Relaxed structures from a DFT study of ZrCl4 adsorbed on fluorinated anatase TiO2(101), with 5.2 terminal F and 5.2 bridging F per nm²

They can include metastable forms and reference structures, such as a clean host or a free molecule. Learned potentials proposed many of the starting structures, and made any amorphous part.

A slab (Cl4F24O84Ti48Zr), relaxed in r2SCAN+rVV10 with the first 42 atoms held:
161
Lattice="11.3252 0 0 0 10.2475 0 0 0 36" pbc="T T F"
F 3.767 3.546 5.002
F 7.538 3.544 5.002
F 11.314 3.545 5
F 1.879 8.669 5.002
F 5.65 8.667 5.001
F 9.429 8.669 5.001
F 3.764 1.224 6.089
F 7.542 1.224 6.09
F 11.317 1.224 6.089
F 1.877 6.347 6.089
F 5.652 6.347 6.089
F 9.429 6.348 6.089
Ti 3.766 3.128 6.697
Ti 7.542 3.128 6.697
Ti 11.317 3.127 6.695
Ti 1.878 8.25 6.697
Ti 5.652 8.25 6.696
Ti 9.428 8.251 6.696
O 1.878 3.411 6.979
O 5.653 3.412 6.982
O 9.428 3.411 6.98
O 3.765 8.535 6.982
O 7.541 8.535 6.98
O 11.316 8.536 6.98
O 3.765 4.921 7.495
O 7.541 4.921 7.494
O 11.316 4.92 7.494
O 1.878 10.044 7.495
O 5.653 10.044 7.493
O 9.428 10.045 7.494
Ti 3.766 0.142 7.724
Ti 7.541 0.141 7.724
Ti 11.317 0.142 7.724
Ti 1.879 5.265 7.725
Ti 5.654 5.265 7.725
Ti 9.43 5.266 7.725
O 3.767 1.957 8.402
O 7.542 1.957 8.403
O 11.316 1.958 8.403
O 1.879 7.081 8.402
O 5.655 7.081 8.403
O 9.43 7.081 8.403
O 1.878 4.925 9.568
O 5.653 4.924 9.568
O 9.429 4.924 9.568
O 3.767 10.049 9.568
O 7.54 10.048 9.568
O 11.316 10.049 9.567
Ti 3.765 1.676 10.265
Ti 7.542 1.676 10.265
Ti 11.316 1.677 10.264
Ti 1.879 6.8 10.265
Ti 5.654 6.802 10.267
Ti 9.429 6.8 10.266
O 1.879 2.021 10.467
O 5.654 2.02 10.467
O 9.428 2.02 10.468
O 3.766 7.143 10.468
O 7.541 7.143 10.468
O 11.316 7.143 10.468
O 3.767 3.509 11.026
O 7.54 3.509 11.026
O 11.316 3.509 11.028
O 1.879 8.633 11.024
O 5.654 8.632 11.027
O 9.428 8.633 11.025
Ti 1.878 3.856 11.223
Ti 5.654 3.857 11.217
Ti 9.429 3.856 11.223
Ti 3.765 8.98 11.222
Ti 7.542 8.98 11.222
Ti 11.316 8.979 11.222
O 3.765 0.589 11.907
O 7.542 0.588 11.907
O 11.316 0.59 11.906
O 1.88 5.713 11.907
O 5.654 5.711 11.909
O 9.427 5.713 11.907
O 1.88 3.557 13.096
O 5.653 3.553 13.096
O 9.426 3.557 13.096
O 3.766 8.679 13.097
O 7.541 8.679 13.097
O 11.316 8.679 13.092
Ti 3.764 0.285 13.776
Ti 7.542 0.285 13.776
Ti 11.316 0.287 13.774
Ti 1.878 5.41 13.776
Ti 5.654 5.413 13.779
Ti 9.429 5.41 13.777
O 1.879 0.635 13.976
O 5.653 0.637 13.972
O 9.428 0.635 13.976
O 3.767 5.758 13.98
O 7.54 5.758 13.98
O 11.316 5.759 13.973
O 3.768 2.122 14.538
O 7.539 2.122 14.538
O 11.316 2.121 14.542
O 1.879 7.246 14.539
O 5.653 7.244 14.543
O 9.428 7.246 14.539
Ti 5.653 2.463 14.73
Ti 11.316 7.582 14.75
Ti 1.878 2.46 14.752
Ti 9.428 2.46 14.752
Ti 3.765 7.585 14.752
Ti 7.542 7.585 14.752
O 1.874 4.35 15.433
O 5.654 4.34 15.431
O 9.433 4.35 15.433
O 3.77 9.473 15.432
O 7.536 9.473 15.432
O 11.316 9.468 15.423
O 1.89 2.193 16.607
O 5.653 2.179 16.613
O 9.416 2.193 16.607
O 3.764 7.318 16.614
O 7.544 7.318 16.614
O 11.316 7.312 16.607
Ti 1.876 4.029 17.263
Ti 9.431 4.029 17.263
Ti 5.654 4.061 17.271
Ti 3.758 9.154 17.265
Ti 7.55 9.154 17.265
Ti 11.316 9.159 17.256
O 3.76 4.367 17.519
O 7.546 4.367 17.519
O 11.316 4.373 17.511
O 1.88 9.488 17.5
O 5.653 9.512 17.506
O 9.426 9.488 17.5
O 11.316 0.759 17.996
O 1.879 5.881 18.043
O 5.654 5.879 18.025
O 9.428 5.881 18.043
O 3.76 0.754 18.055
O 7.546 0.755 18.055
Ti 5.653 1.066 18.247
Ti 1.872 1.03 18.346
Ti 9.434 1.03 18.346
Ti 3.756 6.158 18.344
Ti 7.55 6.159 18.344
Ti 11.316 6.162 18.336
F 1.842 2.922 18.91
F 9.466 2.922 18.91
F 5.654 2.961 18.887
F 3.774 8.065 18.912
F 7.531 8.066 18.912
F 11.316 8.068 18.904
F 1.8 0.528 20.009
F 9.506 0.527 20.009
F 5.654 0.703 20.026
F 3.777 5.737 20.031
F 7.53 5.738 20.031
F 11.316 5.739 20.026
Cl 7.608 2.529 21.546
Cl 3.7 2.523 21.551
Zr 5.657 1.464 22.311
Cl 5.662 9.373 22.535
Cl 5.66 2.105 24.54

A slab (Cl4F24O84Ti48Zr), relaxed in r2SCAN+rVV10 with the first 42 atoms held:
161
Lattice="11.3252 0 0 0 10.2475 0 0 0 36" pbc="T T F"
F 3.767 3.546 5.002
F 7.538 3.544 5.002
F 11.314 3.545 5
F 1.879 8.669 5.002
F 5.65 8.667 5.001
F 9.429 8.669 5.001
F 3.764 1.224 6.089
F 7.542 1.224 6.09
F 11.317 1.224 6.089
F 1.877 6.347 6.089
F 5.652 6.347 6.089
F 9.429 6.348 6.089
Ti 3.766 3.128 6.697
Ti 7.542 3.128 6.697
Ti 11.317 3.127 6.695
Ti 1.878 8.25 6.697
Ti 5.652 8.25 6.696
Ti 9.428 8.251 6.696
O 1.878 3.411 6.979
O 5.653 3.412 6.982
O 9.428 3.411 6.98
O 3.765 8.535 6.982
O 7.541 8.535 6.98
O 11.316 8.536 6.98
O 3.765 4.921 7.495
O 7.541 4.921 7.494
O 11.316 4.92 7.494
O 1.878 10.044 7.495
O 5.653 10.044 7.493
O 9.428 10.045 7.494
Ti 3.766 0.142 7.724
Ti 7.541 0.141 7.724
Ti 11.317 0.142 7.724
Ti 1.879 5.265 7.725
Ti 5.654 5.265 7.725
Ti 9.43 5.266 7.725
O 3.767 1.957 8.402
O 7.542 1.957 8.403
O 11.316 1.958 8.403
O 1.879 7.081 8.402
O 5.655 7.081 8.403
O 9.43 7.081 8.403
O 1.878 4.924 9.567
O 5.654 4.924 9.568
O 9.429 4.924 9.568
O 3.766 10.049 9.567
O 7.54 10.048 9.567
O 11.316 10.049 9.567
Ti 3.766 1.675 10.265
Ti 7.542 1.675 10.264
Ti 11.316 1.676 10.264
Ti 1.879 6.799 10.265
Ti 5.654 6.801 10.266
Ti 9.429 6.799 10.265
O 1.879 2.019 10.467
O 5.654 2.019 10.468
O 9.429 2.019 10.469
O 3.766 7.142 10.468
O 7.541 7.142 10.469
O 11.316 7.142 10.468
O 3.767 3.509 11.024
O 7.541 3.508 11.026
O 11.316 3.509 11.026
O 1.879 8.633 11.023
O 5.653 8.632 11.025
O 9.428 8.632 11.023
Ti 1.879 3.854 11.222
Ti 5.654 3.855 11.217
Ti 9.429 3.855 11.223
Ti 3.766 8.979 11.221
Ti 7.542 8.978 11.221
Ti 11.316 8.978 11.221
O 3.766 0.588 11.907
O 7.542 0.588 11.906
O 11.316 0.589 11.906
O 1.88 5.712 11.906
O 5.653 5.71 11.909
O 9.428 5.712 11.907
O 1.881 3.554 13.094
O 5.652 3.551 13.095
O 9.428 3.556 13.096
O 3.766 8.678 13.095
O 7.541 8.678 13.094
O 11.316 8.678 13.092
Ti 3.765 0.285 13.775
Ti 7.543 0.283 13.774
Ti 11.316 0.285 13.773
Ti 1.878 5.41 13.775
Ti 5.653 5.411 13.778
Ti 9.429 5.409 13.775
O 1.879 0.635 13.975
O 5.654 0.634 13.973
O 9.429 0.633 13.976
O 3.766 5.755 13.981
O 7.54 5.756 13.979
O 11.316 5.757 13.974
O 3.768 2.12 14.542
O 7.54 2.121 14.532
O 11.316 2.12 14.54
O 1.879 7.245 14.535
O 5.653 7.244 14.537
O 9.428 7.245 14.535
Ti 1.878 2.459 14.75
Ti 5.656 2.461 14.731
Ti 3.765 7.583 14.749
Ti 11.316 7.581 14.749
Ti 9.429 2.458 14.752
Ti 7.542 7.581 14.75
O 1.872 4.348 15.429
O 5.657 4.338 15.431
O 9.429 4.347 15.434
O 3.766 9.471 15.431
O 7.54 9.47 15.43
O 11.319 9.467 15.425
O 1.882 2.193 16.607
O 5.666 2.176 16.61
O 9.416 2.189 16.607
O 3.764 7.315 16.61
O 7.542 7.312 16.607
O 11.315 7.311 16.606
Ti 1.876 4.033 17.26
Ti 9.429 4.025 17.263
Ti 5.653 4.053 17.27
Ti 3.758 9.153 17.263
Ti 7.55 9.151 17.261
Ti 11.315 9.156 17.257
O 3.761 4.376 17.5
O 7.543 4.353 17.533
O 11.316 4.369 17.512
O 1.88 9.485 17.509
O 5.654 9.506 17.499
O 9.428 9.488 17.501
O 3.763 0.752 18.041
O 11.316 0.756 18.005
O 1.877 5.882 18.041
O 5.656 5.876 18.025
O 9.426 5.877 18.037
O 7.545 0.752 18.051
Ti 5.652 1.058 18.25
Ti 1.871 1.034 18.334
Ti 9.432 1.028 18.347
Ti 3.758 6.157 18.335
Ti 7.547 6.154 18.346
Ti 11.313 6.158 18.336
F 1.881 2.932 18.908
F 5.594 2.948 18.888
F 9.474 2.92 18.909
F 3.778 8.062 18.91
F 7.542 8.059 18.899
F 11.313 8.063 18.905
F 9.485 0.539 20.016
F 1.825 0.581 20.012
F 5.658 0.657 20.017
F 3.775 5.724 20.021
F 7.533 5.745 20.034
F 11.313 5.732 20.024
Cl 7.486 2.654 21.456
Cl 6.865 8.953 21.939
Zr 6.177 0.915 22.358
Cl 3.875 1.343 22.376
Cl 6.695 1.113 24.611

A slab (Cl4F24O84Ti48Zr), relaxed in r2SCAN+rVV10 with the first 42 atoms held:
161
Lattice="11.3252 0 0 0 10.2475 0 0 0 36" pbc="T T F"
F 3.767 3.546 5.002
F 7.538 3.544 5.002
F 11.314 3.545 5
F 1.879 8.669 5.002
F 5.65 8.667 5.001
F 9.429 8.669 5.001
F 3.764 1.224 6.089
F 7.542 1.224 6.09
F 11.317 1.224 6.089
F 1.877 6.347 6.089
F 5.652 6.347 6.089
F 9.429 6.348 6.089
Ti 3.766 3.128 6.697
Ti 7.542 3.128 6.697
Ti 11.317 3.127 6.695
Ti 1.878 8.25 6.697
Ti 5.652 8.25 6.696
Ti 9.428 8.251 6.696
O 1.878 3.411 6.979
O 5.653 3.412 6.982
O 9.428 3.411 6.98
O 3.765 8.535 6.982
O 7.541 8.535 6.98
O 11.316 8.536 6.98
O 3.765 4.921 7.495
O 7.541 4.921 7.494
O 11.316 4.92 7.494
O 1.878 10.044 7.495
O 5.653 10.044 7.493
O 9.428 10.045 7.494
Ti 3.766 0.142 7.724
Ti 7.541 0.141 7.724
Ti 11.317 0.142 7.724
Ti 1.879 5.265 7.725
Ti 5.654 5.265 7.725
Ti 9.43 5.266 7.725
O 3.767 1.957 8.402
O 7.542 1.957 8.403
O 11.316 1.958 8.403
O 1.879 7.081 8.402
O 5.655 7.081 8.403
O 9.43 7.081 8.403
O 1.878 4.925 9.568
O 5.653 4.925 9.568
O 9.429 4.925 9.568
O 3.767 10.049 9.568
O 7.541 10.048 9.568
O 11.316 10.049 9.568
Ti 3.767 1.676 10.265
Ti 7.542 1.676 10.265
Ti 11.316 1.676 10.265
Ti 1.879 6.8 10.265
Ti 5.654 6.8 10.265
Ti 9.429 6.8 10.265
O 1.879 2.019 10.468
O 5.654 2.019 10.468
O 9.429 2.019 10.469
O 3.766 7.144 10.468
O 7.542 7.144 10.468
O 11.317 7.144 10.468
O 3.766 3.509 11.025
O 7.541 3.509 11.025
O 11.316 3.509 11.025
O 1.879 8.633 11.026
O 5.654 8.632 11.027
O 9.429 8.633 11.026
Ti 1.879 3.855 11.222
Ti 5.654 3.855 11.222
Ti 9.429 3.855 11.222
Ti 3.766 8.979 11.222
Ti 7.542 8.979 11.222
Ti 11.316 8.979 11.222
O 3.766 0.589 11.907
O 7.541 0.589 11.908
O 11.317 0.589 11.908
O 1.879 5.713 11.907
O 5.654 5.713 11.907
O 9.429 5.713 11.907
O 1.879 3.555 13.095
O 5.654 3.555 13.095
O 9.429 3.556 13.095
O 3.766 8.68 13.096
O 7.542 8.68 13.096
O 11.316 8.68 13.096
Ti 3.767 0.287 13.775
Ti 7.542 0.286 13.776
Ti 11.317 0.287 13.776
Ti 1.879 5.411 13.775
Ti 5.655 5.411 13.775
Ti 9.43 5.411 13.775
O 1.879 0.635 13.978
O 5.654 0.635 13.978
O 9.429 0.634 13.977
O 3.767 5.758 13.978
O 7.542 5.759 13.977
O 11.316 5.759 13.977
O 3.767 2.123 14.54
O 7.541 2.122 14.539
O 11.317 2.122 14.539
O 1.879 7.246 14.537
O 5.654 7.246 14.537
O 9.429 7.246 14.541
Ti 1.878 2.461 14.749
Ti 5.654 2.461 14.748
Ti 9.429 2.459 14.75
Ti 3.766 7.582 14.75
Ti 7.541 7.583 14.75
Ti 11.317 7.584 14.75
O 1.878 4.348 15.43
O 5.655 4.348 15.43
O 9.429 4.346 15.43
O 3.767 9.471 15.432
O 7.54 9.472 15.432
O 11.318 9.472 15.432
O 1.879 2.192 16.611
O 5.654 2.192 16.611
O 9.429 2.191 16.61
O 3.767 7.313 16.61
O 7.537 7.315 16.61
O 11.322 7.315 16.61
Ti 1.878 4.037 17.263
Ti 5.655 4.037 17.263
Ti 9.429 4.035 17.261
Ti 3.767 9.154 17.26
Ti 7.542 9.156 17.263
Ti 11.317 9.156 17.263
O 3.767 4.372 17.507
O 7.542 4.367 17.511
O 11.317 4.367 17.511
O 1.879 9.486 17.52
O 5.655 9.486 17.52
O 9.429 9.493 17.508
O 3.767 0.754 18.027
O 7.54 0.755 18.034
O 11.318 0.755 18.034
O 1.878 5.88 18.042
O 5.656 5.88 18.042
O 9.429 5.88 18.024
Ti 1.879 1.037 18.323
Ti 5.654 1.037 18.323
Ti 9.429 1.035 18.328
Ti 3.766 6.155 18.337
Ti 7.543 6.158 18.334
Ti 11.315 6.158 18.334
F 1.882 2.942 18.907
F 5.652 2.942 18.907
F 9.429 2.94 18.908
F 3.767 8.059 18.91
F 7.563 8.059 18.909
F 11.295 8.059 18.909
F 1.891 0.625 20.021
F 5.642 0.625 20.021
F 9.43 0.611 20.021
F 3.767 5.701 20.023
F 7.562 5.718 20.022
F 11.298 5.719 20.022
Cl 1.849 7.968 21.617
Cl 5.684 7.968 21.617
Zr 3.767 8.704 22.716
Cl 3.767 0.774 22.844
Cl 3.767 7.835 24.866

A slab (Cl4F24O84Ti48Zr), relaxed in r2SCAN+rVV10 with the first 42 atoms held:
161
Lattice="11.3252 0 0 0 10.2475 0 0 0 36" pbc="T T F"
F 3.767 3.546 5.002
F 7.538 3.544 5.002
F 11.314 3.545 5
F 1.879 8.669 5.002
F 5.65 8.667 5.001
F 9.429 8.669 5.001
F 3.764 1.224 6.089
F 7.542 1.224 6.09
F 11.317 1.224 6.089
F 1.877 6.347 6.089
F 5.652 6.347 6.089
F 9.429 6.348 6.089
Ti 3.766 3.128 6.697
Ti 7.542 3.128 6.697
Ti 11.317 3.127 6.695
Ti 1.878 8.25 6.697
Ti 5.652 8.25 6.696
Ti 9.428 8.251 6.696
O 1.878 3.411 6.979
O 5.653 3.412 6.982
O 9.428 3.411 6.98
O 3.765 8.535 6.982
O 7.541 8.535 6.98
O 11.316 8.536 6.98
O 3.765 4.921 7.495
O 7.541 4.921 7.494
O 11.316 4.92 7.494
O 1.878 10.044 7.495
O 5.653 10.044 7.493
O 9.428 10.045 7.494
Ti 3.766 0.142 7.724
Ti 7.541 0.141 7.724
Ti 11.317 0.142 7.724
Ti 1.879 5.265 7.725
Ti 5.654 5.265 7.725
Ti 9.43 5.266 7.725
O 3.767 1.957 8.402
O 7.542 1.957 8.403
O 11.316 1.958 8.403
O 1.879 7.081 8.402
O 5.655 7.081 8.403
O 9.43 7.081 8.403
O 1.878 4.925 9.567
O 5.654 4.924 9.568
O 9.429 4.925 9.568
O 3.767 10.049 9.568
O 7.54 10.048 9.567
O 11.316 10.049 9.567
Ti 3.766 1.676 10.265
Ti 7.542 1.675 10.264
Ti 11.316 1.676 10.264
Ti 1.879 6.8 10.265
Ti 5.654 6.801 10.266
Ti 9.429 6.799 10.265
O 1.879 2.02 10.467
O 5.654 2.02 10.468
O 9.429 2.02 10.469
O 3.766 7.143 10.468
O 7.541 7.142 10.469
O 11.317 7.142 10.469
O 3.767 3.509 11.024
O 7.541 3.509 11.026
O 11.316 3.509 11.026
O 1.879 8.633 11.024
O 5.654 8.632 11.025
O 9.429 8.633 11.023
Ti 1.879 3.855 11.222
Ti 5.654 3.856 11.216
Ti 9.429 3.855 11.223
Ti 3.766 8.979 11.221
Ti 7.542 8.978 11.222
Ti 11.316 8.979 11.221
O 3.766 0.589 11.907
O 7.542 0.588 11.906
O 11.317 0.589 11.906
O 1.88 5.713 11.906
O 5.653 5.711 11.909
O 9.428 5.713 11.907
O 1.881 3.555 13.094
O 5.652 3.552 13.095
O 9.429 3.557 13.096
O 3.766 8.679 13.095
O 7.541 8.678 13.094
O 11.316 8.679 13.092
Ti 3.765 0.285 13.775
Ti 7.544 0.284 13.774
Ti 11.317 0.286 13.773
Ti 1.878 5.41 13.775
Ti 5.654 5.412 13.778
Ti 9.429 5.409 13.775
O 1.879 0.636 13.975
O 5.654 0.635 13.973
O 9.43 0.633 13.977
O 3.767 5.756 13.981
O 7.541 5.757 13.979
O 11.316 5.757 13.975
O 3.769 2.121 14.542
O 7.541 2.122 14.532
O 11.316 2.121 14.54
O 1.879 7.245 14.536
O 5.653 7.244 14.538
O 9.428 7.246 14.536
Ti 1.878 2.46 14.75
Ti 5.656 2.462 14.73
Ti 3.765 7.583 14.75
Ti 11.316 7.581 14.749
Ti 9.429 2.458 14.753
Ti 7.542 7.582 14.751
O 1.873 4.349 15.429
O 5.658 4.339 15.431
O 9.429 4.348 15.434
O 3.767 9.472 15.431
O 7.54 9.471 15.43
O 11.32 9.468 15.425
O 1.883 2.195 16.608
O 5.667 2.178 16.61
O 9.416 2.19 16.606
O 3.764 7.316 16.611
O 7.542 7.313 16.608
O 11.315 7.312 16.606
Ti 1.877 4.034 17.261
Ti 9.43 4.027 17.264
Ti 5.654 4.055 17.27
Ti 3.759 9.153 17.263
Ti 7.55 9.152 17.262
Ti 11.316 9.157 17.257
O 3.761 4.377 17.5
O 7.544 4.353 17.535
O 11.317 4.37 17.512
O 1.88 9.486 17.509
O 5.655 9.507 17.5
O 9.428 9.489 17.5
O 3.764 0.753 18.042
O 7.546 0.754 18.05
O 11.316 0.757 18.005
O 1.878 5.883 18.041
O 5.656 5.877 18.026
O 9.426 5.877 18.037
Ti 5.652 1.06 18.25
Ti 1.872 1.035 18.334
Ti 9.433 1.029 18.347
Ti 3.759 6.158 18.336
Ti 7.549 6.156 18.347
Ti 11.314 6.159 18.336
F 1.882 2.934 18.908
F 5.592 2.949 18.888
F 9.477 2.921 18.909
F 3.779 8.062 18.91
F 7.544 8.061 18.901
F 11.313 8.064 18.904
F 9.485 0.537 20.015
F 1.825 0.582 20.012
F 5.661 0.66 20.017
F 3.775 5.724 20.022
F 7.535 5.747 20.036
F 11.313 5.734 20.024
Cl 7.499 2.656 21.444
Cl 6.837 8.961 21.955
Zr 6.173 0.935 22.356
Cl 3.878 1.393 22.363
Cl 6.69 1.143 24.608
